Relaxed surfaces of MnO2 (P42/mnm)

Miller indices refer to the conventional cell with roughly a = 4.4 Å, c = 2.9 Å. A slab's termination, or an adsorbate's site, needn't be the most stable one. Unless it was free, the lattice is the bulk crystal's, which may come from another functional.

A (110) slab with OH added as an adsorbate (1 H, 12 Mn and 25 O atoms, net moment 1 μB), relaxed in r2SCAN+U with the first 12 atoms held:
38
Lattice="5.7592 0 0 0 6.2041 0 0 0 22.9012" pbc="T T F"
O 2.875 6.202 5.92
O 5.754 6.202 5.863
O 1.397 1.902 6.934
O 4.353 1.901 6.933
O 1.397 4.295 6.928
O 4.353 4.295 6.928
Mn 2.875 3.099 7.046
Mn 1.462 6.201 7.078
Mn 4.288 6.2 7.078
Mn 5.754 3.099 7.239
O 2.875 6.198 8.314
O 5.754 6.198 8.323
O 5.756 3.135 9.028
O 2.877 3.142 9.081
Mn 2.876 0.026 10.225
Mn 5.755 0.028 10.223
O 1.439 1.238 10.2
O 4.297 1.239 10.197
Mn 1.491 3.124 10.261
Mn 4.263 3.128 10.26
O 1.453 5.016 10.256
O 4.316 5.017 10.259
O 5.757 3.101 11.439
O 2.879 3.104 11.496
O 2.875 0.082 12.121
O 5.753 0.088 12.112
Mn 0.001 3.16 13.206
Mn 1.458 0.049 13.356
Mn 4.286 0.079 13.352
O 1.393 4.362 13.393
O 4.354 4.365 13.409
O 1.414 1.969 13.488
O 4.354 1.97 13.486
Mn 2.886 3.168 13.553
O 2.872 0.014 14.513
O 5.756 0.025 14.559
O 2.877 3.352 15.298
H 2.758 4.302 15.486

A (110) slab with OH added as an adsorbate (1 H, 12 Mn and 25 O atoms, net moment 1 μB), relaxed in r2SCAN+U with the first 12 atoms held:
38
Lattice="5.7592 0 0 0 6.2041 0 0 0 22.9012" pbc="T T F"
O 2.875 6.202 5.92
O 5.754 6.202 5.863
O 1.397 1.902 6.934
O 4.353 1.901 6.933
O 1.397 4.295 6.928
O 4.353 4.295 6.928
Mn 2.875 3.099 7.046
Mn 1.462 6.201 7.078
Mn 4.288 6.2 7.078
Mn 5.754 3.099 7.239
O 2.875 6.198 8.314
O 5.754 6.198 8.323
O 5.754 3.121 9.033
O 2.874 3.124 9.085
Mn 2.874 0.013 10.229
Mn 5.753 0.013 10.221
O 1.442 1.226 10.207
O 4.306 1.226 10.207
O 1.44 5.002 10.247
O 4.306 5.002 10.247
Mn 1.488 3.112 10.264
Mn 4.26 3.112 10.264
O 2.874 3.096 11.503
O 5.753 3.09 11.45
O 2.872 0.053 12.105
O 5.752 0.05 12.111
Mn 5.754 3.121 13.219
Mn 1.465 0.033 13.349
Mn 4.279 0.033 13.347
O 1.388 4.339 13.423
O 4.359 4.339 13.424
O 1.39 1.928 13.5
O 4.356 1.928 13.499
Mn 2.874 3.146 13.563
O 2.872 6.193 14.502
O 5.751 0.003 14.577
O 2.873 3.26 15.336
H 2.875 4.207 15.558

A (110) slab with O added as an adsorbate (12 Mn and 25 O atoms), relaxed in r2SCAN+U with the first 12 atoms held:
37
Lattice="5.7592 0 0 0 6.2041 0 0 0 22.9012" pbc="T T F"
O 2.875 6.202 5.92
O 5.754 6.202 5.863
O 1.397 1.902 6.934
O 4.353 1.901 6.933
O 1.397 4.295 6.928
O 4.353 4.295 6.928
Mn 2.875 3.099 7.046
Mn 1.462 6.201 7.078
Mn 4.288 6.2 7.078
Mn 5.754 3.099 7.239
O 2.875 6.198 8.314
O 5.754 6.198 8.323
O 5.755 3.042 9.033
O 2.875 3.029 9.082
O 1.452 4.941 10.181
O 4.314 4.944 10.178
Mn 5.755 6.152 10.204
O 1.427 1.168 10.279
O 4.307 1.17 10.28
Mn 1.483 3.055 10.257
Mn 4.268 3.062 10.257
Mn 2.875 6.154 10.272
O 2.877 3.095 11.487
O 5.753 3.125 11.456
O 5.755 6.033 12.109
O 2.876 6.072 12.123
Mn 5.75 3.016 13.229
O 1.388 1.803 13.309
O 4.381 1.788 13.364
Mn 1.392 6.108 13.37
Mn 4.358 6.083 13.373
Mn 2.862 2.958 13.455
O 4.312 4.181 13.535
O 1.421 4.184 13.572
O 5.756 6.132 14.518
O 2.881 6.193 14.585
O 2.994 2.5 15.153

A (110) slab with O added as an adsorbate (12 Mn and 25 O atoms, net moment 2 μB), relaxed in r2SCAN+U with the first 12 atoms held:
37
Lattice="5.7592 0 0 0 6.2041 0 0 0 22.9012" pbc="T T F"
O 2.875 6.202 5.92
O 5.754 6.202 5.863
O 1.397 1.902 6.934
O 4.353 1.901 6.933
O 1.397 4.295 6.928
O 4.353 4.295 6.928
Mn 2.875 3.099 7.046
Mn 1.462 6.201 7.078
Mn 4.288 6.2 7.078
Mn 5.754 3.099 7.239
O 2.875 6.198 8.314
O 5.754 6.198 8.323
O 5.757 3.127 9.032
O 2.87 3.116 9.078
Mn 5.754 0.01 10.244
O 1.427 1.229 10.213
O 4.307 1.224 10.201
Mn 1.448 3.114 10.25
Mn 4.295 3.104 10.241
Mn 2.875 0.014 10.262
O 1.45 4.997 10.257
O 4.315 4.994 10.261
O 2.883 3.059 11.463
O 5.741 3.098 11.453
O 0.007 0.06 12.122
O 2.877 0.076 12.122
Mn 0.007 3.122 13.331
Mn 2.959 3.163 13.297
O 1.47 4.287 13.329
Mn 4.329 0.033 13.412
Mn 1.45 6.11 13.397
O 4.341 1.945 13.532
O 1.483 1.897 13.64
O 4.346 4.322 13.557
O 0.004 6.112 14.538
O 2.875 6.165 14.529
O 0.895 2.357 14.83

A (110) slab with O added as an adsorbate (12 Mn and 25 O atoms, net moment 2 μB), relaxed in r2SCAN+U with the first 12 atoms held:
37
Lattice="5.7592 0 0 0 6.2041 0 0 0 22.9012" pbc="T T F"
O 2.875 6.202 5.92
O 5.754 6.202 5.863
O 1.397 1.902 6.934
O 4.353 1.901 6.933
O 1.397 4.295 6.928
O 4.353 4.295 6.928
Mn 2.875 3.099 7.046
Mn 1.462 6.201 7.078
Mn 4.288 6.2 7.078
Mn 5.754 3.099 7.239
O 2.875 6.198 8.314
O 5.754 6.198 8.323
O 5.754 3.1 9.029
O 2.875 3.099 9.08
O 1.444 1.208 10.228
O 4.306 1.208 10.228
O 1.444 4.987 10.229
O 4.305 4.987 10.23
Mn 2.875 6.199 10.227
Mn 5.754 6.2 10.224
Mn 1.489 3.097 10.26
Mn 4.26 3.097 10.26
O 5.754 3.095 11.44
O 2.875 3.097 11.493
O 2.875 6.201 12.122
O 5.754 6.2 12.115
Mn 5.754 3.097 13.209
Mn 1.462 6.2 13.359
Mn 4.287 6.199 13.359
O 1.396 1.897 13.458
O 4.353 1.898 13.455
O 1.397 4.297 13.453
O 4.353 4.297 13.455
Mn 2.875 3.097 13.556
O 2.874 6.199 14.506
O 5.754 6.199 14.567
O 2.874 3.099 15.272

A (110) slab (12 Mn and 24 O atoms, net moment 2 μB), relaxed in r2SCAN+U with the first 12 atoms held:
36
Lattice="5.7592 0 0 0 6.2041 0 0 0 22.9012" pbc="T T F"
O 2.875 6.202 5.92
O 5.754 6.202 5.863
O 1.397 1.902 6.934
O 4.353 1.901 6.933
O 1.397 4.295 6.928
O 4.353 4.295 6.928
Mn 2.875 3.099 7.046
Mn 1.462 6.201 7.078
Mn 4.288 6.2 7.078
Mn 5.754 3.099 7.239
O 2.875 6.198 8.314
O 5.754 6.198 8.323
O 5.754 3.1 9.031
O 2.875 3.1 9.065
O 1.442 1.211 10.232
O 4.308 1.211 10.232
Mn 1.486 3.099 10.249
Mn 4.263 3.099 10.249
O 1.442 4.988 10.235
O 4.307 4.988 10.235
Mn 2.875 6.201 10.238
Mn 5.754 6.201 10.23
O 2.875 3.098 11.448
O 5.754 3.098 11.467
O 2.874 6.203 12.13
O 5.754 6.203 12.134
Mn 5.754 3.1 13.247
Mn 1.466 6.202 13.383
Mn 4.283 6.203 13.383
O 4.359 1.897 13.549
Mn 2.874 3.1 13.48
O 1.39 4.304 13.548
O 1.386 1.894 13.555
O 4.362 4.307 13.554
O 2.874 6.202 14.532
O 5.754 6.202 14.614

A (110) slab with O2H added as an adsorbate (1 H, 12 Mn and 26 O atoms, net moment 1.3 μB), relaxed in r2SCAN+U with the first 12 atoms held:
39
Lattice="5.7592 0 0 0 6.2041 0 0 0 22.9012" pbc="T T F"
O 2.875 6.202 5.92
O 5.754 6.202 5.863
O 1.397 1.902 6.934
O 4.353 1.901 6.933
O 1.397 4.295 6.928
O 4.353 4.295 6.928
Mn 2.875 3.099 7.046
Mn 1.462 6.201 7.078
Mn 4.288 6.2 7.078
Mn 5.754 3.099 7.239
O 2.875 6.198 8.314
O 5.754 6.198 8.323
O 5.753 3.126 9.035
O 2.875 3.126 9.086
Mn 5.755 0.012 10.234
O 1.433 1.23 10.208
O 4.301 1.231 10.208
O 1.448 4.998 10.249
Mn 2.874 0.012 10.267
Mn 1.471 3.11 10.25
Mn 4.278 3.111 10.252
O 4.317 5 10.256
O 5.757 3.089 11.437
O 2.871 3.094 11.496
O 2.872 0.062 12.121
O 5.758 0.057 12.115
Mn 5.758 3.143 13.213
Mn 1.429 0.041 13.402
Mn 4.319 0.042 13.396
Mn 2.886 3.137 13.378
O 1.399 4.325 13.419
O 4.319 4.331 13.399
O 1.423 1.963 13.512
O 4.357 1.962 13.488
O 2.878 0.025 14.542
O 5.75 0.017 14.542
O 2.793 3.263 15.344
O 4.003 3.358 15.918
H 3.791 3.649 16.824

A (110) slab with O2H added as an adsorbate (1 H, 12 Mn and 26 O atoms, net moment 1 μB), relaxed in r2SCAN+U with the first 12 atoms held:
39
Lattice="5.7592 0 0 0 6.2041 0 0 0 22.9012" pbc="T T F"
O 2.875 6.202 5.92
O 5.754 6.202 5.863
O 1.397 1.902 6.934
O 4.353 1.901 6.933
O 1.397 4.295 6.928
O 4.353 4.295 6.928
Mn 2.875 3.099 7.046
Mn 1.462 6.201 7.078
Mn 4.288 6.2 7.078
Mn 5.754 3.099 7.239
O 2.875 6.198 8.314
O 5.754 6.198 8.323
O 5.751 3.108 9.029
O 2.876 3.108 9.082
Mn 2.871 0.003 10.225
Mn 5.754 0.001 10.229
O 1.434 1.215 10.219
O 4.295 1.215 10.225
O 1.451 4.992 10.23
O 4.31 4.993 10.244
Mn 1.482 3.104 10.258
Mn 4.262 3.103 10.264
O 0 3.099 11.443
O 2.863 3.094 11.498
O 0.003 0.014 12.114
O 2.86 0.021 12.123
Mn 5.755 3.112 13.223
Mn 4.283 0.021 13.343
Mn 1.46 0.002 13.371
O 4.35 1.918 13.395
O 4.333 4.322 13.412
O 1.405 1.91 13.523
Mn 2.89 3.116 13.5
O 1.389 4.3 13.463
O 2.886 6.189 14.513
O 5.734 6.193 14.569
O 2.94 3.174 15.303
O 4.207 3.363 15.859
H 4.198 4.322 16.04

A (110) slab with O2H added as an adsorbate (1 H, 12 Mn and 26 O atoms, net moment 1.4 μB), relaxed in r2SCAN+U with the first 12 atoms held:
39
Lattice="5.7592 0 0 0 6.2041 0 0 0 22.9012" pbc="T T F"
O 2.875 6.202 5.92
O 5.754 6.202 5.863
O 1.397 1.902 6.934
O 4.353 1.901 6.933
O 1.397 4.295 6.928
O 4.353 4.295 6.928
Mn 2.875 3.099 7.046
Mn 1.462 6.201 7.078
Mn 4.288 6.2 7.078
Mn 5.754 3.099 7.239
O 2.875 6.198 8.314
O 5.754 6.198 8.323
O 5.754 3.122 9.033
O 2.876 3.122 9.085
Mn 5.755 0.013 10.235
O 1.434 1.229 10.211
O 4.3 1.231 10.211
Mn 1.473 3.112 10.25
O 1.449 4.997 10.243
Mn 2.875 0.013 10.264
Mn 4.276 3.114 10.251
O 4.317 4.999 10.251
O 5.757 3.095 11.437
O 2.872 3.098 11.497
O 2.873 0.045 12.116
O 5.758 0.046 12.11
Mn 0.001 3.127 13.215
Mn 1.428 0.027 13.397
Mn 4.321 0.028 13.39
Mn 2.886 3.131 13.379
O 1.401 4.313 13.427
O 4.324 4.318 13.408
O 1.428 1.947 13.496
O 4.348 1.948 13.468
O 2.878 0.009 14.537
O 5.75 0.01 14.535
O 2.816 3.258 15.342
O 4.038 3.238 15.905
H 3.85 3.52 16.818

A (110) slab with O2H added as an adsorbate (1 H, 12 Mn and 26 O atoms, net moment 1 μB), relaxed in r2SCAN+U with the first 12 atoms held:
39
Lattice="5.7592 0 0 0 6.2041 0 0 0 22.9012" pbc="T T F"
O 2.875 6.202 5.92
O 5.754 6.202 5.863
O 1.397 1.902 6.934
O 4.353 1.901 6.933
O 1.397 4.295 6.928
O 4.353 4.295 6.928
Mn 2.875 3.099 7.046
Mn 1.462 6.201 7.078
Mn 4.288 6.2 7.078
Mn 5.754 3.099 7.239
O 2.875 6.198 8.314
O 5.754 6.198 8.323
O 5.755 3.078 9.028
O 2.875 3.071 9.062
Mn 1.483 3.083 10.245
Mn 4.266 3.083 10.244
O 1.44 4.972 10.218
O 4.309 4.972 10.216
Mn 5.754 6.181 10.195
O 1.436 1.192 10.257
O 4.314 1.192 10.256
Mn 2.875 6.184 10.284
O 2.875 3.095 11.439
O 5.754 3.11 11.457
O 5.754 6.129 12.142
O 2.875 6.147 12.156
Mn 5.754 3.058 13.236
Mn 2.875 3.043 13.433
Mn 1.376 6.155 13.393
Mn 4.373 6.155 13.395
O 1.385 1.855 13.467
O 4.364 1.855 13.471
O 1.404 4.248 13.56
O 4.346 4.249 13.561
O 2.874 0.039 14.636
O 5.755 6.164 14.565
H 2.869 5.557 15.318
O 2.876 2.864 15.663
O 2.804 3.874 16.353

A (110) slab with O2H added as an adsorbate (1 H, 12 Mn and 26 O atoms, net moment 3 μB), relaxed in r2SCAN+U with the first 12 atoms held:
39
Lattice="5.7592 0 0 0 6.2041 0 0 0 22.9012" pbc="T T F"
O 2.875 6.202 5.92
O 5.754 6.202 5.863
O 1.397 1.902 6.934
O 4.353 1.901 6.933
O 1.397 4.295 6.928
O 4.353 4.295 6.928
Mn 2.875 3.099 7.046
Mn 1.462 6.201 7.078
Mn 4.288 6.2 7.078
Mn 5.754 3.099 7.239
O 2.875 6.198 8.314
O 5.754 6.198 8.323
O 5.755 3.084 9.03
O 2.875 3.08 9.069
O 1.437 1.198 10.248
O 4.314 1.198 10.249
Mn 1.482 3.088 10.248
Mn 4.268 3.088 10.248
O 1.439 4.976 10.22
O 4.31 4.976 10.22
Mn 5.754 6.187 10.198
Mn 2.875 6.189 10.28
O 2.875 3.097 11.454
O 5.754 3.109 11.455
O 5.754 6.149 12.132
O 2.875 6.16 12.145
Mn 5.754 3.068 13.232
Mn 2.875 3.057 13.434
Mn 1.38 6.166 13.385
Mn 4.37 6.166 13.385
O 1.391 1.869 13.456
O 4.358 1.869 13.457
O 1.404 4.259 13.53
O 4.346 4.259 13.53
O 5.755 6.173 14.55
O 2.875 0.03 14.618
H 2.874 5.523 15.286
O 2.875 2.893 15.519
O 2.87 3.929 16.211

A (110) slab with O2H added as an adsorbate (1 H, 12 Mn and 26 O atoms, net moment 3 μB), relaxed in r2SCAN+U with the first 12 atoms held:
39
Lattice="5.7592 0 0 0 6.2041 0 0 0 22.9012" pbc="T T F"
O 2.875 6.202 5.92
O 5.754 6.202 5.863
O 1.397 1.902 6.934
O 4.353 1.901 6.933
O 1.397 4.295 6.928
O 4.353 4.295 6.928
Mn 2.875 3.099 7.046
Mn 1.462 6.201 7.078
Mn 4.288 6.2 7.078
Mn 5.754 3.099 7.239
O 2.875 6.198 8.314
O 5.754 6.198 8.323
O 5.753 3.162 9.036
O 2.877 3.168 9.085
Mn 5.755 0.046 10.225
O 1.442 1.256 10.17
O 4.309 1.257 10.178
Mn 1.474 3.138 10.249
Mn 2.874 0.043 10.268
Mn 4.276 3.139 10.253
O 1.436 5.027 10.28
O 4.313 5.028 10.282
O 0.001 3.078 11.445
O 2.87 3.091 11.487
O 2.868 0.139 12.114
O 0.001 0.165 12.116
Mn 5.757 3.179 13.219
O 4.353 4.392 13.282
Mn 1.42 0.087 13.396
Mn 4.33 0.085 13.38
Mn 2.886 3.225 13.37
O 1.399 4.387 13.357
O 4.326 2.021 13.53
O 1.425 2.024 13.56
O 5.745 0.041 14.531
O 2.882 6.203 14.533
O 2.874 3.669 15.295
O 4.102 3.526 15.874
H 4.054 4.176 16.597

A (110) slab (12 Mn and 24 O atoms, net moment 3 μB), relaxed in r2SCAN+U with the first 12 atoms held:
36
Lattice="5.7592 0 0 0 6.2041 0 0 0 22.9012" pbc="T T F"
O 2.875 6.202 5.92
O 5.754 6.202 5.863
O 1.397 1.902 6.934
O 4.353 1.901 6.933
O 1.397 4.295 6.928
O 4.353 4.295 6.928
Mn 2.875 3.099 7.046
Mn 1.462 6.201 7.078
Mn 4.288 6.2 7.078
Mn 5.754 3.099 7.239
O 2.875 6.198 8.314
O 5.754 6.198 8.323
O 5.754 3.11 9.028
O 2.875 3.108 9.056
Mn 5.754 0.004 10.245
O 1.442 1.22 10.225
O 4.308 1.219 10.225
Mn 1.47 3.106 10.236
Mn 4.28 3.106 10.236
O 1.442 4.992 10.237
O 4.307 4.992 10.237
Mn 2.875 0.004 10.26
O 2.875 3.103 11.431
O 5.754 3.103 11.445
O 2.875 0.01 12.138
O 5.754 0.01 12.12
Mn 5.754 3.111 13.243
Mn 1.435 0.009 13.412
Mn 4.315 0.011 13.412
Mn 2.875 3.111 13.364
O 1.409 1.925 13.527
O 4.338 1.927 13.523
O 1.412 4.296 13.521
O 4.34 4.298 13.526
O 2.875 0.011 14.539
O 5.754 0.01 14.548

A (110) slab with OH added as an adsorbate (1 H, 12 Mn and 25 O atoms, net moment 1 μB), relaxed in r2SCAN+U with the first 12 atoms held:
38
Lattice="5.7592 0 0 0 6.2041 0 0 0 22.9012" pbc="T T F"
O 2.875 6.202 5.92
O 5.754 6.202 5.863
O 1.397 1.902 6.934
O 4.353 1.901 6.933
O 1.397 4.295 6.928
O 4.353 4.295 6.928
Mn 2.875 3.099 7.046
Mn 1.462 6.201 7.078
Mn 4.288 6.2 7.078
Mn 5.754 3.099 7.239
O 2.875 6.198 8.314
O 5.754 6.198 8.323
O 5.755 3.076 9.032
O 2.876 3.079 9.084
O 1.427 1.193 10.249
O 4.307 1.195 10.244
O 1.441 4.973 10.206
O 4.326 4.974 10.214
Mn 5.755 6.185 10.205
Mn 1.435 3.082 10.258
Mn 4.318 3.088 10.259
Mn 2.875 6.183 10.25
O 2.876 3.108 11.45
O 5.757 3.099 11.475
O 2.873 6.143 12.114
O 5.753 6.153 12.123
Mn 2.87 3.072 13.234
O 1.481 1.87 13.368
O 4.285 4.255 13.435
Mn 1.401 6.173 13.356
Mn 4.344 6.161 13.357
O 4.268 1.856 13.463
Mn 5.757 3.058 13.512
O 1.463 4.276 13.514
O 5.754 0.017 14.518
O 2.873 6.182 14.563
O 0.022 2.897 15.264
H 5.547 1.976 15.472

A (110) slab with OH added as an adsorbate (1 H, 12 Mn and 25 O atoms, net moment 3 μB), relaxed in r2SCAN+U with the first 12 atoms held:
38
Lattice="5.7592 0 0 0 6.2041 0 0 0 22.9012" pbc="T T F"
O 2.875 6.202 5.92
O 5.754 6.202 5.863
O 1.397 1.902 6.934
O 4.353 1.901 6.933
O 1.397 4.295 6.928
O 4.353 4.295 6.928
Mn 2.875 3.099 7.046
Mn 1.462 6.201 7.078
Mn 4.288 6.2 7.078
Mn 5.754 3.099 7.239
O 2.875 6.198 8.314
O 5.754 6.198 8.323
O 5.756 3.108 9.03
O 2.873 3.105 9.083
Mn 2.875 0.001 10.222
Mn 5.754 0.001 10.248
O 1.432 1.214 10.232
O 4.301 1.214 10.216
O 1.449 4.992 10.232
O 4.317 4.992 10.24
Mn 1.437 3.101 10.254
Mn 4.314 3.104 10.251
O 2.879 3.095 11.453
O 5.75 3.1 11.457
O 2.879 0.013 12.126
O 5.751 0.011 12.122
Mn 2.867 3.11 13.235
Mn 1.469 0.002 13.373
Mn 4.283 0.007 13.379
O 1.481 1.907 13.415
Mn 5.754 3.111 13.446
O 1.46 4.305 13.407
O 4.265 4.308 13.44
O 4.289 1.922 13.478
O 2.874 0.005 14.523
O 5.757 0.019 14.558
O 0.085 3.149 15.258
H 5.042 2.772 15.642

A (110) slab with OH added as an adsorbate (1 H, 12 Mn and 25 O atoms, net moment 3 μB), relaxed in r2SCAN+U with the first 12 atoms held:
38
Lattice="5.7592 0 0 0 6.2041 0 0 0 22.9012" pbc="T T F"
O 2.875 6.202 5.92
O 5.754 6.202 5.863
O 1.397 1.902 6.934
O 4.353 1.901 6.933
O 1.397 4.295 6.928
O 4.353 4.295 6.928
Mn 2.875 3.099 7.046
Mn 1.462 6.201 7.078
Mn 4.288 6.2 7.078
Mn 5.754 3.099 7.239
O 2.875 6.198 8.314
O 5.754 6.198 8.323
O 5.754 3.085 9.033
O 2.875 3.085 9.084
O 1.435 1.197 10.24
O 4.316 1.197 10.241
O 1.433 4.978 10.216
O 4.316 4.978 10.216
Mn 2.875 6.188 10.249
Mn 5.754 6.189 10.207
Mn 1.432 3.089 10.258
Mn 4.317 3.089 10.258
O 2.875 3.103 11.453
O 5.755 3.1 11.468
O 2.875 6.157 12.115
O 5.754 6.16 12.123
Mn 2.875 3.082 13.236
O 1.475 1.87 13.421
O 4.274 1.869 13.421
Mn 1.404 6.172 13.359
Mn 4.346 6.172 13.358
Mn 5.754 3.063 13.511
O 1.472 4.276 13.484
O 4.278 4.276 13.482
O 5.754 0.008 14.514
O 2.875 0.003 14.565
O 5.754 2.972 15.297
H 5.755 2.029 15.528

A (110) slab with O added as an adsorbate (12 Mn and 25 O atoms), relaxed in r2SCAN+U with the first 12 atoms held:
37
Lattice="5.7592 0 0 0 6.2041 0 0 0 22.9012" pbc="T T F"
O 2.875 6.202 5.92
O 5.754 6.202 5.863
O 1.397 1.902 6.934
O 4.353 1.901 6.933
O 1.397 4.295 6.928
O 4.353 4.295 6.928
Mn 2.875 3.099 7.046
Mn 1.462 6.201 7.078
Mn 4.288 6.2 7.078
Mn 5.754 3.099 7.239
O 2.875 6.198 8.314
O 5.754 6.198 8.323
O 5.754 3.05 9.033
O 2.874 3.061 9.086
O 1.443 4.957 10.181
O 4.323 4.956 10.19
Mn 2.875 6.166 10.234
Mn 5.755 6.169 10.248
O 1.435 1.184 10.275
O 4.298 1.184 10.263
Mn 1.439 3.074 10.254
Mn 4.309 3.073 10.252
O 2.873 3.141 11.462
O 5.755 3.103 11.462
O 2.877 6.055 12.106
O 5.754 6.098 12.119
O 1.508 1.812 13.348
O 4.261 1.828 13.309
Mn 2.87 3.045 13.253
Mn 5.74 2.979 13.402
Mn 1.466 6.106 13.374
Mn 4.281 6.131 13.374
O 1.422 4.205 13.529
O 4.305 4.205 13.573
O 2.876 6.147 14.514
O 5.758 0.025 14.578
O 0.164 2.429 15.103

A (110) slab with O2H added as an adsorbate (1 H, 12 Mn and 26 O atoms, net moment 1.2 μB), relaxed in r2SCAN+U with the first 12 atoms held:
39
Lattice="5.7592 0 0 0 6.2041 0 0 0 22.9012" pbc="T T F"
O 2.875 6.202 5.92
O 5.754 6.202 5.863
O 1.397 1.902 6.934
O 4.353 1.901 6.933
O 1.397 4.295 6.928
O 4.353 4.295 6.928
Mn 2.875 3.099 7.046
Mn 1.462 6.201 7.078
Mn 4.288 6.2 7.078
Mn 5.754 3.099 7.239
O 2.875 6.198 8.314
O 5.754 6.198 8.323
O 5.755 3.117 9.037
O 2.874 3.114 9.085
Mn 5.754 0.008 10.244
O 1.429 1.225 10.22
O 4.305 1.226 10.211
Mn 1.448 3.107 10.25
Mn 4.302 3.109 10.248
O 1.446 4.993 10.243
O 4.319 4.994 10.244
Mn 2.876 0.009 10.261
O 2.878 3.091 11.453
O 5.752 3.097 11.48
O 2.879 0.036 12.111
O 5.752 0.034 12.115
Mn 2.881 3.119 13.245
Mn 0.006 3.124 13.343
Mn 1.436 0.02 13.391
Mn 4.313 0.018 13.399
O 1.443 4.311 13.411
O 4.282 4.305 13.436
O 1.464 1.938 13.467
O 4.314 1.938 13.495
O 2.87 0.005 14.534
O 5.758 6.201 14.544
O 5.697 3.254 15.334
O 1.15 3.179 15.901
H 0.966 3.422 16.825

A (110) slab with O2H added as an adsorbate (1 H, 12 Mn and 26 O atoms, net moment 1 μB), relaxed in r2SCAN+U with the first 12 atoms held:
39
Lattice="5.7592 0 0 0 6.2041 0 0 0 22.9012" pbc="T T F"
O 2.875 6.202 5.92
O 5.754 6.202 5.863
O 1.397 1.902 6.934
O 4.353 1.901 6.933
O 1.397 4.295 6.928
O 4.353 4.295 6.928
Mn 2.875 3.099 7.046
Mn 1.462 6.201 7.078
Mn 4.288 6.2 7.078
Mn 5.754 3.099 7.239
O 2.875 6.198 8.314
O 5.754 6.198 8.323
O 5.756 3.172 9.033
O 2.872 3.161 9.084
Mn 5.754 0.045 10.244
O 1.428 1.26 10.177
O 4.307 1.258 10.163
Mn 4.303 3.137 10.247
Mn 2.876 0.05 10.25
Mn 1.445 3.144 10.252
O 1.451 5.03 10.284
O 4.316 5.029 10.287
O 2.88 3.067 11.457
O 5.746 3.099 11.466
O 2.882 0.18 12.114
O 5.75 0.151 12.11
Mn 2.876 3.186 13.241
O 1.465 4.393 13.227
Mn 0.009 3.236 13.335
O 4.277 4.395 13.336
Mn 1.448 0.096 13.377
Mn 4.308 0.092 13.391
O 1.441 2.034 13.543
O 4.321 2.035 13.531
O 2.867 0.039 14.525
O 0.006 6.2 14.538
O 0.015 3.74 15.221
O 1.251 3.623 15.795
H 1.227 4.333 16.459

A (110) slab with O2H added as an adsorbate (1 H, 12 Mn and 26 O atoms, net moment 1 μB), relaxed in r2SCAN+U with the first 12 atoms held:
39
Lattice="5.7592 0 0 0 6.2041 0 0 0 22.9012" pbc="T T F"
O 2.875 6.202 5.92
O 5.754 6.202 5.863
O 1.397 1.902 6.934
O 4.353 1.901 6.933
O 1.397 4.295 6.928
O 4.353 4.295 6.928
Mn 2.875 3.099 7.046
Mn 1.462 6.201 7.078
Mn 4.288 6.2 7.078
Mn 5.754 3.099 7.239
O 2.875 6.198 8.314
O 5.754 6.198 8.323
O 5.755 3.118 9.038
O 2.876 3.117 9.087
Mn 5.755 0.01 10.247
O 1.431 1.227 10.217
O 4.304 1.227 10.212
Mn 1.448 3.109 10.25
Mn 4.302 3.11 10.25
O 1.446 4.994 10.242
O 4.32 4.994 10.25
Mn 2.875 0.009 10.26
O 2.875 3.094 11.458
O 5.756 3.092 11.477
O 2.875 0.035 12.111
O 5.756 0.038 12.116
Mn 0.001 3.114 13.341
Mn 2.874 3.123 13.251
Mn 1.443 0.018 13.393
Mn 4.312 0.029 13.396
O 1.435 4.307 13.424
O 4.281 4.32 13.43
O 1.479 1.937 13.502
O 4.306 1.941 13.473
O 2.876 0.008 14.536
O 5.757 0.039 14.548
O 5.5 3.218 15.332
O 0.602 4.055 15.921
H 0.037 4.565 16.535

A (110) slab with O2H added as an adsorbate (1 H, 12 Mn and 26 O atoms, net moment 1 μB), relaxed in r2SCAN+U with the first 12 atoms held:
39
Lattice="5.7592 0 0 0 6.2041 0 0 0 22.9012" pbc="T T F"
O 2.875 6.202 5.92
O 5.754 6.202 5.863
O 1.397 1.902 6.934
O 4.353 1.901 6.933
O 1.397 4.295 6.928
O 4.353 4.295 6.928
Mn 2.875 3.099 7.046
Mn 1.462 6.201 7.078
Mn 4.288 6.2 7.078
Mn 5.754 3.099 7.239
O 2.875 6.198 8.314
O 5.754 6.198 8.323
O 5.754 3.109 9.032
O 2.876 3.108 9.083
Mn 2.873 0.004 10.234
Mn 5.754 0.003 10.245
O 1.431 1.218 10.222
O 4.302 1.218 10.218
Mn 1.44 3.106 10.25
O 1.447 4.992 10.232
O 4.318 4.992 10.244
Mn 4.311 3.103 10.253
O 2.873 3.1 11.456
O 5.758 3.095 11.461
O 2.867 0.023 12.118
O 5.757 0.016 12.117
Mn 2.868 3.112 13.243
Mn 1.456 0.01 13.383
Mn 4.288 0.009 13.368
O 4.299 1.933 13.422
Mn 5.748 3.118 13.408
O 1.439 4.299 13.411
O 4.279 4.313 13.415
O 1.466 1.927 13.461
O 5.746 0.073 14.549
O 2.88 6.2 14.527
O 5.638 3.164 15.3
O 0.243 4.393 15.805
H 5.154 4.788 16.081

A (110) slab with O2H added as an adsorbate (1 H, 12 Mn and 26 O atoms, net moment 3 μB), relaxed in r2SCAN+U with the first 12 atoms held:
39
Lattice="5.7592 0 0 0 6.2041 0 0 0 22.9012" pbc="T T F"
O 2.875 6.202 5.92
O 5.754 6.202 5.863
O 1.397 1.902 6.934
O 4.353 1.901 6.933
O 1.397 4.295 6.928
O 4.353 4.295 6.928
Mn 2.875 3.099 7.046
Mn 1.462 6.201 7.078
Mn 4.288 6.2 7.078
Mn 5.754 3.099 7.239
O 2.875 6.198 8.314
O 5.754 6.198 8.323
O 5.756 3.164 9.037
O 2.873 3.155 9.085
Mn 5.753 0.041 10.246
O 1.436 1.255 10.179
O 4.313 1.254 10.173
Mn 4.304 3.136 10.247
Mn 2.875 0.044 10.252
Mn 1.446 3.137 10.25
O 1.441 5.025 10.279
O 4.307 5.025 10.276
O 2.879 3.077 11.457
O 5.75 3.095 11.468
O 5.748 0.132 12.11
O 2.879 0.16 12.113
Mn 2.876 3.175 13.244
Mn 0.004 3.217 13.336
O 1.47 4.387 13.29
Mn 1.442 0.081 13.38
Mn 4.306 0.083 13.394
O 4.28 4.383 13.355
O 1.442 2.016 13.527
O 4.308 2.018 13.553
O 2.866 0.039 14.526
O 0.001 6.2 14.533
O 5.736 3.652 15.286
O 1.192 3.504 15.88
H 1.116 4.107 16.64
